Relaxed structures: P63/mmc Tl(0001) on R-3m Ti8C5(0001)

3 cells of Tl(0001) on 1 of Ti8C5(0001), with [01-10] along [11-20]; the film is strained by +0.9% and +0.9% in the plane and −0.8% along its normal. The learned potential PET-MAD placed the film on the substrate, for up to three pairs of terminations. DFT then relaxed up to 6 Å on each side of the interface, with the rest of the substrate held and the rest of the film rigid, and the same atoms of each slab alone.

The interface (15 C, 24 Ti and 15 Tl atoms), relaxed in r2SCAN+rVV10:
54
Lattice="6.117 0 0 -3.0585 5.2975 0 0 0 40.32" pbc="T T F"
C -3.054 5.296 6.792
Ti 0.001 1.672 7.927
Ti -1.61 4.462 7.93
Ti 1.613 4.461 7.927
Ti 3.058 1.768 7.981
C 1.536 0.887 9.108
C 4.583 0.887 9.105
C 0.002 3.533 9.051
C 3.059 3.526 9.109
Ti 0 0.002 10.297
Ti 3.061 0.048 10.276
Ti 1.567 2.629 10.276
Ti 4.55 2.626 10.276
C 3.06 1.765 11.569
Ti 1.57 0.906 12.864
Ti 4.547 0.906 12.864
Ti 0 3.532 12.882
Ti 3.059 3.485 12.864
C 0 0 14.038
C 3.058 0 14.038
C -1.529 2.649 14.038
C 1.529 2.649 14.038
Ti 0 1.813 15.213
Ti 3.058 1.766 15.194
Ti -1.489 4.391 15.213
Ti 1.489 4.391 15.213
C -0.001 3.529 16.505
Ti -1.478 2.674 17.795
Ti 1.476 2.669 17.795
Ti 0.003 5.231 17.797
Ti 3.058 5.292 17.851
C -0.014 1.754 19.009
C 3.059 1.759 18.969
C -1.528 4.422 19.009
C 1.539 4.399 19.008
Ti 1.538 0.909 20.082
Ti 4.557 0.864 20.083
Ti 0.001 3.522 20.147
Ti 3.082 3.501 20.08
Tl -0.996 1.902 22.644
Tl 1.905 3.45 22.643
Tl -0.89 5.194 22.641
Tl 0.049 0.036 25.14
Tl 3.099 1.81 25.205
Tl 0.046 3.579 25.309
Tl 4.213 0.178 28.059
Tl 1.155 1.944 28.059
Tl -1.904 3.71 28.059
Tl 2.174 0.174 30.786
Tl -0.885 1.94 30.786
Tl 2.174 3.706 30.786
Tl 4.212 0.175 33.575
Tl 1.153 1.941 33.575
Tl -1.905 3.707 33.575

The slab of R-3m Ti8C5(0001) alone (15 C and 24 Ti atoms), relaxed in r2SCAN+rVV10:
39
Lattice="6.117 0 0 -3.0585 5.2975 0 0 0 26.88" pbc="T T F"
C -3.054 5.296 6.769
Ti 0.001 1.672 7.903
Ti -1.61 4.462 7.906
Ti 1.613 4.461 7.903
Ti 3.058 1.768 7.958
C 0.002 3.533 9.028
C 1.536 0.887 9.085
C 4.583 0.887 9.082
C 3.059 3.526 9.085
Ti 0 0.002 10.274
Ti 3.061 0.048 10.253
Ti 1.567 2.629 10.253
Ti 4.55 2.626 10.253
C 3.06 1.765 11.545
Ti 1.57 0.906 12.84
Ti 4.547 0.906 12.84
Ti 3.059 3.485 12.84
Ti 0 3.532 12.859
C 0 0 14.015
C 3.058 0 14.015
C -1.529 2.649 14.015
C 1.529 2.649 14.015
Ti 0 1.813 15.189
Ti 3.058 1.766 15.171
Ti -1.489 4.391 15.189
Ti 1.489 4.391 15.189
C 0 3.531 16.475
Ti -1.477 2.674 17.761
Ti 1.482 2.675 17.76
Ti 0.003 5.239 17.761
Ti -3.057 5.295 17.816
C 3.06 1.764 18.922
C 0.003 1.756 18.997
C -1.534 4.416 18.998
C 1.539 4.415 18.997
Ti 1.564 0.899 20.061
Ti 4.561 0.897 20.06
Ti 0.004 3.528 20.105
Ti 3.061 3.492 20.061

The strained slab of P63/mmc Tl(0001) alone (15 Tl atoms), relaxed in r2SCAN+rVV10:
15
Lattice="6.117 0 0 -3.0585 5.2975 0 0 0 25.6" pbc="T T F"
Tl 2.104 0.056 7.271
Tl -0.957 1.825 7.269
Tl 2.099 3.589 7.27
Tl 0.054 0.036 10.025
Tl 3.114 1.801 10.026
Tl 0.055 3.567 10.031
Tl 4.137 0.011 12.795
Tl 1.078 1.776 12.795
Tl -1.98 3.542 12.795
Tl 2.097 0.006 15.522
Tl -0.961 1.772 15.522
Tl 2.097 3.538 15.522
Tl 4.136 0.007 18.311
Tl 1.077 1.773 18.311
Tl -1.982 3.539 18.311

The interface (15 C, 24 Ti and 15 Tl atoms), relaxed in r2SCAN+rVV10:
54
Lattice="6.117 0 0 -3.0585 5.2975 0 0 0 40.32" pbc="T T F"
Ti -0.001 1.807 7.345
Ti 3.059 1.765 7.291
Ti -1.494 4.393 7.344
Ti 1.492 4.394 7.345
C 1.526 0.881 8.428
C 4.591 0.881 8.428
C 3.058 3.536 8.428
C 0 3.533 8.502
Ti 0.001 0.002 9.584
Ti 3.06 0.072 9.648
Ti 1.588 2.617 9.647
Ti 4.528 2.615 9.648
C 3.059 1.765 10.934
Ti 1.57 0.906 12.222
Ti 4.547 0.906 12.222
Ti 0 3.532 12.241
Ti 3.059 3.485 12.222
C 0 0 13.397
C 3.058 0 13.397
C -1.529 2.649 13.397
C 1.529 2.649 13.397
Ti 0 1.813 14.572
Ti 3.058 1.766 14.553
Ti -1.489 4.391 14.572
Ti 1.489 4.391 14.572
C 0 3.53 15.865
Ti -1.488 2.668 17.154
Ti 1.487 2.669 17.157
Ti -0.001 5.244 17.154
Ti 3.06 5.292 17.163
C -0.008 1.757 18.343
C 3.058 1.761 18.336
C -1.529 4.418 18.341
C 1.535 4.405 18.342
Ti 4.631 0.827 19.501
Ti 1.464 0.863 19.503
Ti -0.001 3.527 19.461
Ti 3.08 3.59 19.501
C 3.063 5.286 20.763
Tl -1.113 1.991 22.079
Tl 1.889 3.301 22.078
Tl -0.739 5.238 22.066
Tl 3.064 5.262 24.542
Tl 3.058 1.731 24.757
Tl -0.003 3.501 24.77
Tl 4.124 0.007 27.573
Tl 1.066 1.772 27.573
Tl -1.993 3.538 27.573
Tl 2.085 0.003 30.3
Tl -0.974 1.768 30.3
Tl 2.085 3.534 30.3
Tl 4.123 0.003 33.089
Tl 1.065 1.769 33.089
Tl -1.994 3.535 33.089

The slab of R-3m Ti8C5(0001) alone (15 C and 24 Ti atoms), relaxed in r2SCAN+rVV10:
39
Lattice="6.117 0 0 -3.0585 5.2975 0 0 0 26.88" pbc="T T F"
Ti -0.001 1.807 6.816
Ti 3.059 1.765 6.762
Ti -1.494 4.393 6.816
Ti 1.492 4.394 6.816
C 1.526 0.881 7.899
C 4.591 0.881 7.899
C 3.058 3.536 7.899
C 0 3.533 7.973
Ti 0.001 0.002 9.055
Ti 3.06 0.072 9.12
Ti 1.588 2.617 9.119
Ti 4.528 2.615 9.119
C 3.059 1.765 10.405
Ti 1.57 0.906 11.694
Ti 4.547 0.906 11.694
Ti 0 3.532 11.712
Ti 3.059 3.485 11.694
C 0 0 12.868
C 3.058 0 12.868
C -1.529 2.649 12.868
C 1.529 2.649 12.868
Ti 0 1.813 14.043
Ti 3.058 1.766 14.025
Ti -1.489 4.391 14.043
Ti 1.489 4.391 14.043
C 0.001 3.531 15.34
Ti -1.494 2.667 16.628
Ti 1.497 2.667 16.628
Ti -3.057 5.296 16.622
Ti 0.002 5.257 16.628
C 0.001 1.771 17.807
C 3.059 1.765 17.847
C -1.523 4.411 17.807
C 1.525 4.411 17.807
Ti 0.001 3.531 18.946
Ti 1.465 0.844 18.963
Ti 4.655 0.844 18.964
Ti 3.06 3.606 18.962
C -3.057 5.296 20.065
